Relaxed crystal structures

SnNb3S6 (P63/mcm), relaxed in r2SCAN:
{"group": "P6_3/mcm", "cell": {"a": 5.827, "c": 14.484}, "sites": [["Sn", "2b", 0, 0, 0], ["Nb", "2a", 0, 0, 0.25], ["Nb", "4c", "1/3", "2/3", 0.25], ["S", "12k", 0.3347, 0, 0.1429]]}

SnNb3S6 (P-6m2), relaxed in r2SCAN:
{"group": "P-6m2", "cell": {"a": 3.358, "c": 21.062}, "sites": [["Sn", "1a", 0, 0, 0], ["Nb", "2h", "1/3", "2/3", 0.2066], ["Nb", "1d", "1/3", "2/3", 0.5], ["S", "2g", 0, 0, 0.1326], ["S", "2g", 0, 0, 0.2789], ["S", "2i", "2/3", "1/3", 0.4261]]}

SnNb3S6 (R-3m), relaxed in r2SCAN:
{"group": "R-3m", "cell": {"a": 3.366, "c": 62.569}, "sites": [["Sn", "3a", 0, 0, 0], ["Nb", "6c", 0, 0, 0.4029], ["Nb", "3b", 0, 0, 0.5], ["S", "6c", 0, 0, 0.0446], ["S", "6c", 0, 0, 0.0938], ["S", "6c", 0, 0, 0.1912]]}

SnNb3S6 (P-31m), relaxed in r2SCAN:
{"group": "P-31m", "cell": {"a": 5.848, "c": 13.58}, "sites": [["Sn", "2c", "1/3", "2/3", 0], ["Nb", "2e", 0, 0, 0.2744], ["Nb", "4h", "1/3", "2/3", 0.2735], ["S", "6k", 0.3298, 0, 0.1578], ["S", "6k", 0.334, 0, 0.3856]]}

SnNb3S6 (P-3m1), relaxed in r2SCAN:
{"group": "P-3m1", "cell": {"a": 3.367, "c": 21.201}, "sites": [["Sn", "1a", 0, 0, 0], ["Nb", "2d", "1/3", "2/3", 0.2049], ["Nb", "1b", 0, 0, 0.5], ["S", "2c", 0, 0, 0.1316], ["S", "2c", 0, 0, 0.2766], ["S", "2d", "1/3", "2/3", 0.4278]]}
